Relaxed structures: I-42d CuAlSe2(110) on F-43m YPtSb(110)

3 cells of CuAlSe2(110) on 4 of YPtSb(110), with [1-11] along [001]; the film is strained by −2.6% and −3.9% in the plane and +2.7% along its normal. The learned potential PET-MAD placed the film on the substrate, for up to three pairs of terminations. DFT then relaxed up to 6 Å on each side of the interface, with the rest of the substrate held and the rest of the film rigid, and the same atoms of each slab alone.

The interface (36 Al, 36 Cu, 40 Pt, 40 Sb, 72 Se and 40 Y atoms), relaxed in r2SCAN+rVV10:
264
Lattice="0 6.5655 0 -18.5701 0 0 0 0 60.48" pbc="T T F"
Sb -16.25 6.561 7.157
Sb -11.607 6.561 7.157
Sb -6.965 6.561 7.157
Sb -2.322 6.561 7.157
Y -16.247 3.272 7.258
Y -11.604 3.272 7.258
Y -6.962 3.272 7.258
Y -2.319 3.272 7.258
Pt -18.568 4.957 7.452
Pt -13.925 4.957 7.452
Pt -9.283 4.957 7.452
Pt -4.64 4.957 7.452
Y -13.927 0.022 9.581
Y -9.285 0.022 9.581
Y -4.642 0.022 9.581
Y 0 0.022 9.581
Pt -16.251 1.679 9.562
Pt -11.609 1.679 9.562
Pt -6.966 1.679 9.562
Pt -2.324 1.679 9.562
Sb -13.928 3.266 9.587
Sb -9.286 3.266 9.587
Sb -4.643 3.266 9.587
Sb -0.001 3.266 9.587
Sb -16.249 0 11.899
Sb -11.606 0 11.899
Sb -6.964 0 11.899
Sb -2.321 0 11.899
Y -16.249 3.283 11.899
Y -11.606 3.283 11.899
Y -6.964 3.283 11.899
Y -2.321 3.283 11.899
Pt -13.928 4.924 11.899
Pt -9.285 4.924 11.899
Pt -4.643 4.924 11.899
Pt 0 4.924 11.899
Y -13.928 0 14.22
Y -9.285 0 14.22
Y -4.643 0 14.22
Y 0 0 14.22
Pt -16.249 1.641 14.22
Pt -11.606 1.641 14.22
Pt -6.964 1.641 14.22
Pt -2.321 1.641 14.22
Sb -13.928 3.283 14.22
Sb -9.285 3.283 14.22
Sb -4.643 3.283 14.22
Sb 0 3.283 14.22
Sb -16.249 0 16.542
Sb -11.606 0 16.542
Sb -6.964 0 16.542
Sb -2.321 0 16.542
Y -16.249 3.283 16.542
Y -11.606 3.283 16.542
Y -6.964 3.283 16.542
Y -2.321 3.283 16.542
Pt -13.928 4.924 16.542
Pt -9.285 4.924 16.542
Pt -4.643 4.924 16.542
Pt 0 4.924 16.542
Y -13.928 0 18.863
Y -9.285 0 18.863
Y -4.643 0 18.863
Y 0 0 18.863
Pt -16.249 1.641 18.863
Pt -11.606 1.641 18.863
Pt -6.964 1.641 18.863
Pt -2.321 1.641 18.863
Sb -13.928 3.283 18.863
Sb -9.285 3.283 18.863
Sb -4.643 3.283 18.863
Sb 0 3.283 18.863
Sb -16.249 0 21.184
Sb -11.606 0 21.184
Sb -6.964 0 21.184
Sb -2.321 0 21.184
Y -16.249 3.283 21.184
Y -11.606 3.283 21.184
Y -6.964 3.283 21.184
Y -2.321 3.283 21.184
Pt -13.928 4.924 21.184
Pt -9.285 4.924 21.184
Pt -4.643 4.924 21.184
Pt 0 4.924 21.184
Y -13.928 0 23.505
Y -9.285 0 23.505
Y -4.643 0 23.505
Y 0 0 23.505
Pt -16.249 1.641 23.505
Pt -11.606 1.641 23.505
Pt -6.964 1.641 23.505
Pt -2.321 1.641 23.505
Sb -13.928 3.283 23.505
Sb -9.285 3.283 23.505
Sb -4.643 3.283 23.505
Sb 0 3.283 23.505
Sb -16.227 0.003 25.838
Y -16.292 3.293 25.81
Y -11.566 3.305 25.775
Y -6.998 3.275 25.795
Pt -4.633 4.944 25.792
Pt -0.04 4.934 25.827
Pt -13.932 4.986 25.76
Pt -9.282 4.977 25.818
Sb -6.954 6.52 25.822
Y -2.275 3.204 25.905
Sb -11.648 6.565 25.851
Sb -2.344 6.484 25.96
Sb -13.866 3.23 27.8
Pt -6.971 1.596 27.949
Sb -4.626 3.037 27.892
Pt -11.645 1.574 27.988
Pt -16.116 1.607 28.109
Y -9.303 0.026 28.161
Sb -18.534 3.14 28.2
Sb -9.296 3.225 28.17
Pt -2.432 1.309 28.3
Y -18.41 6.457 28.285
Y -13.957 6.324 28.431
Y -4.852 6.25 28.384
Cu -5.742 2.486 30.219
Al -15.172 2.243 30.3
Se -12.674 1.829 30.389
Cu -18.058 4.348 30.412
Se -6.286 4.837 30.539
Al -2.161 0.05 30.554
Al -8.558 4.245 30.578
Se -15.521 4.661 30.566
Se -3.256 2.169 30.724
Se -9.504 6.453 30.921
Se -18.46 0.056 31.009
Cu -11.773 0.087 31.495
Cu -11.792 2.708 32.431
Se -6.226 1.319 32.505
Se -3.212 5.503 32.483
Se -15.428 1.309 32.6
Se -9.453 3.245 32.576
Al -2.371 3.302 32.64
Se -0.013 3.314 32.612
Al -8.556 1.075 32.743
Al -14.904 5.574 32.662
Cu -5.602 5.574 32.694
Se -12.577 5.058 32.889
Cu -17.727 1.127 33.006
Al -5.535 2.204 34.638
Se -3.168 2.235 34.64
Cu -8.683 4.257 34.605
Al -11.719 6.439 34.648
Cu -2.587 6.494 34.573
Se -12.459 2.117 34.696
Cu -14.838 2.232 34.731
Al -17.951 4.362 34.662
Se -6.303 4.449 34.665
Se -15.611 4.47 34.665
Se -9.346 6.544 34.696
Se -0.199 0.009 34.767
Cu -8.654 1.046 36.69
Al -17.922 1.073 36.695
Se -15.564 1.117 36.709
Se -6.285 1.124 36.682
Cu -2.464 3.235 36.69
Al -11.732 3.261 36.695
Se -9.374 3.305 36.709
Se -0.095 3.312 36.682
Cu -14.844 5.423 36.69
Al -5.542 5.45 36.695
Se -12.475 5.501 36.682
Se -3.184 5.494 36.709
Se -9.378 0.029 38.731
Se -0.088 0.021 38.705
Cu -5.557 2.138 38.719
Al -14.826 2.167 38.72
Se -12.468 2.21 38.705
Se -3.188 2.217 38.731
Cu -17.937 4.326 38.719
Se -15.568 4.406 38.731
Al -8.636 4.355 38.72
Se -6.278 4.398 38.705
Cu -11.747 6.515 38.719
Al -2.446 6.544 38.72
Cu -17.939 1.046 40.739
Se -15.57 1.124 40.731
Al -8.637 1.073 40.744
Cu -11.749 3.235 40.739
Se -9.38 3.312 40.731
Al -2.447 3.261 40.744
Al -14.827 5.45 40.744
Cu -5.559 5.423 40.739
Se -3.19 5.501 40.731
Se -6.279 1.117 40.758
Se -0.089 3.305 40.758
Se -12.469 5.494 40.758
Se -9.373 0.021 42.754
Se -0.093 0.029 42.781
Cu -14.842 2.138 42.768
Se -12.473 2.217 42.781
Al -5.542 2.167 42.769
Se -3.183 2.21 42.754
Cu -8.652 4.326 42.768
Al -17.922 4.355 42.769
Se -15.563 4.398 42.754
Se -6.283 4.406 42.781
Al -11.731 6.544 42.769
Cu -2.462 6.515 42.768
Cu -8.654 1.046 44.788
Al -17.922 1.073 44.793
Se -15.564 1.117 44.807
Se -6.285 1.124 44.78
Cu -2.464 3.235 44.788
Al -11.732 3.261 44.793
Se -9.374 3.305 44.807
Se -0.095 3.312 44.78
Cu -14.844 5.423 44.788
Al -5.542 5.45 44.793
Se -12.475 5.501 44.78
Se -3.184 5.494 44.807
Se -9.378 0.029 46.83
Se -0.088 0.021 46.803
Cu -5.557 2.138 46.817
Al -14.826 2.167 46.818
Se -12.468 2.21 46.803
Se -3.188 2.217 46.83
Cu -17.937 4.326 46.817
Se -15.568 4.406 46.83
Al -8.636 4.355 46.818
Se -6.278 4.398 46.803
Cu -11.747 6.515 46.817
Al -2.446 6.544 46.818
Cu -17.938 1.054 48.836
Al -8.616 1.054 48.83
Se -6.264 1.137 48.846
Cu -11.748 3.242 48.836
Al -2.426 3.242 48.83
Se -0.074 3.325 48.846
Al -14.806 5.431 48.83
Cu -5.558 5.431 48.836
Se -12.454 5.514 48.846
Se -15.556 1.111 48.856
Se -9.366 3.3 48.856
Se -3.176 5.489 48.856
Se -0.199 0.065 50.847
Se -3.182 2.115 50.774
Se -12.579 2.253 50.847
Se -15.562 4.303 50.774
Se -6.389 4.442 50.847
Se -9.371 6.492 50.774
Al -11.744 0.044 50.87
Al -5.554 2.233 50.87
Al -17.934 4.421 50.87
Cu -15.051 1.91 51.134
Cu -8.861 4.099 51.134
Cu -2.671 6.287 51.134
Cu -8.456 1.501 52.211
Cu -2.266 3.689 52.211
Cu -14.646 5.878 52.211
Al -17.464 1.43 52.271
Al -11.274 3.619 52.271
Al -5.084 5.807 52.271
Se -6.188 1.212 52.9
Se -18.568 3.401 52.9
Se -12.378 5.589 52.9
Se -15.484 1.131 53.345
Se -9.294 3.32 53.345
Se -3.104 5.508 53.345

The strained slab of I-42d CuAlSe2(110) alone (36 Al, 36 Cu and 72 Se atoms), relaxed in r2SCAN+rVV10:
144
Lattice="0 6.5655 0 -18.5701 0 0 0 0 38.4" pbc="T T F"
Se -0.03 0.059 7.582
Se -12.409 2.248 7.582
Se -6.219 4.436 7.582
Se -9.308 0.129 8.046
Se -3.118 2.317 8.047
Se -15.499 4.505 8.047
Al -2.001 0.349 8.685
Cu -11.576 0.432 8.728
Al -14.381 2.538 8.684
Cu -5.386 2.621 8.729
Al -8.191 4.727 8.685
Cu -17.767 4.808 8.728
Cu -18.165 0.843 9.794
Cu -11.975 3.031 9.795
Cu -5.785 5.221 9.794
Se -15.707 1.177 10.097
Al -8.679 1.156 10.077
Al -2.489 3.344 10.078
Se -9.517 3.365 10.097
Al -14.869 5.533 10.077
Se -3.327 5.553 10.097
Se -6.303 1.047 10.172
Se -0.113 3.235 10.172
Se -12.493 5.424 10.172
Se -0.101 0.045 12.089
Se -9.376 0.065 12.104
Cu -14.866 2.165 12.109
Se -12.481 2.233 12.089
Al -5.543 2.171 12.127
Se -3.186 2.253 12.104
Al -17.923 4.359 12.127
Se -15.566 4.441 12.104
Cu -8.676 4.353 12.11
Se -6.291 4.422 12.089
Al -11.733 6.548 12.127
Cu -2.486 6.542 12.11
Al -17.942 1.093 14.139
Cu -8.674 1.067 14.135
Se -6.305 1.144 14.127
Al -11.752 3.281 14.139
Cu -2.484 3.255 14.135
Se -0.115 3.332 14.127
Cu -14.864 5.444 14.135
Se -12.495 5.521 14.127
Al -5.562 5.47 14.139
Se -15.584 1.137 14.154
Se -9.394 3.326 14.154
Se -3.204 5.514 14.154
Se -0.108 0.041 16.149
Se -12.488 2.23 16.149
Se -6.298 4.418 16.149
Se -9.398 0.049 16.176
Al -14.847 2.187 16.165
Cu -5.577 2.158 16.164
Se -3.208 2.238 16.176
Cu -17.957 4.346 16.164
Se -15.588 4.426 16.176
Al -8.656 4.376 16.165
Cu -11.767 6.535 16.164
Al -2.466 6.564 16.165
Cu -17.959 1.067 18.184
Se -15.59 1.144 18.176
Al -8.657 1.093 18.188
Se -6.299 1.137 18.203
Cu -11.769 3.255 18.184
Se -9.4 3.332 18.176
Al -2.467 3.281 18.188
Se -0.109 3.326 18.203
Cu -5.579 5.444 18.184
Al -14.847 5.47 18.188
Se -12.489 5.514 18.203
Se -3.21 5.521 18.176
Se -9.393 0.041 20.198
Se -0.113 0.049 20.225
Cu -14.862 2.158 20.213
Se -12.493 2.238 20.225
Al -5.561 2.187 20.213
Se -3.203 2.23 20.198
Cu -8.672 4.346 20.213
Al -17.941 4.376 20.213
Se -15.583 4.418 20.198
Se -6.303 4.426 20.225
Cu -2.482 6.535 20.213
Al -11.752 6.564 20.213
Al -17.942 1.093 22.237
Cu -8.674 1.067 22.233
Se -6.305 1.144 22.225
Al -11.752 3.281 22.237
Cu -2.484 3.255 22.233
Se -0.115 3.332 22.225
Cu -14.864 5.444 22.233
Se -12.495 5.521 22.225
Al -5.562 5.47 22.237
Se -15.584 1.137 22.252
Se -9.394 3.326 22.252
Se -3.204 5.514 22.252
Se -0.108 0.041 24.247
Se -12.488 2.23 24.247
Se -6.298 4.418 24.247
Se -9.398 0.049 24.274
Al -14.847 2.187 24.262
Cu -5.577 2.158 24.262
Se -3.208 2.238 24.274
Cu -17.957 4.346 24.262
Se -15.588 4.426 24.274
Al -8.656 4.376 24.262
Cu -11.767 6.535 24.262
Al -2.466 6.564 24.262
Cu -17.958 1.074 26.281
Se -15.576 1.132 26.301
Al -8.636 1.074 26.274
Se -6.284 1.157 26.291
Cu -11.768 3.263 26.281
Se -9.386 3.32 26.301
Al -2.446 3.263 26.274
Se -0.094 3.346 26.291
Al -14.826 5.451 26.274
Se -12.474 5.534 26.291
Cu -5.578 5.451 26.281
Se -3.196 5.509 26.301
Se -3.201 2.135 28.219
Se -15.581 4.324 28.219
Se -9.391 6.512 28.219
Al -11.764 0.065 28.315
Se -0.219 0.085 28.292
Se -12.599 2.274 28.292
Al -5.574 2.253 28.315
Al -17.954 4.442 28.315
Se -6.409 4.462 28.292
Cu -15.071 1.93 28.579
Cu -8.881 4.119 28.579
Cu -2.691 6.308 28.579
Al -17.484 1.45 29.716
Cu -8.476 1.521 29.656
Al -11.294 3.639 29.716
Cu -2.286 3.709 29.656
Al -5.104 5.827 29.716
Cu -14.666 5.898 29.656
Se -6.208 1.232 30.345
Se -0.018 3.421 30.345
Se -12.398 5.609 30.345
Se -15.504 1.151 30.79
Se -9.314 3.34 30.79
Se -3.124 5.528 30.79
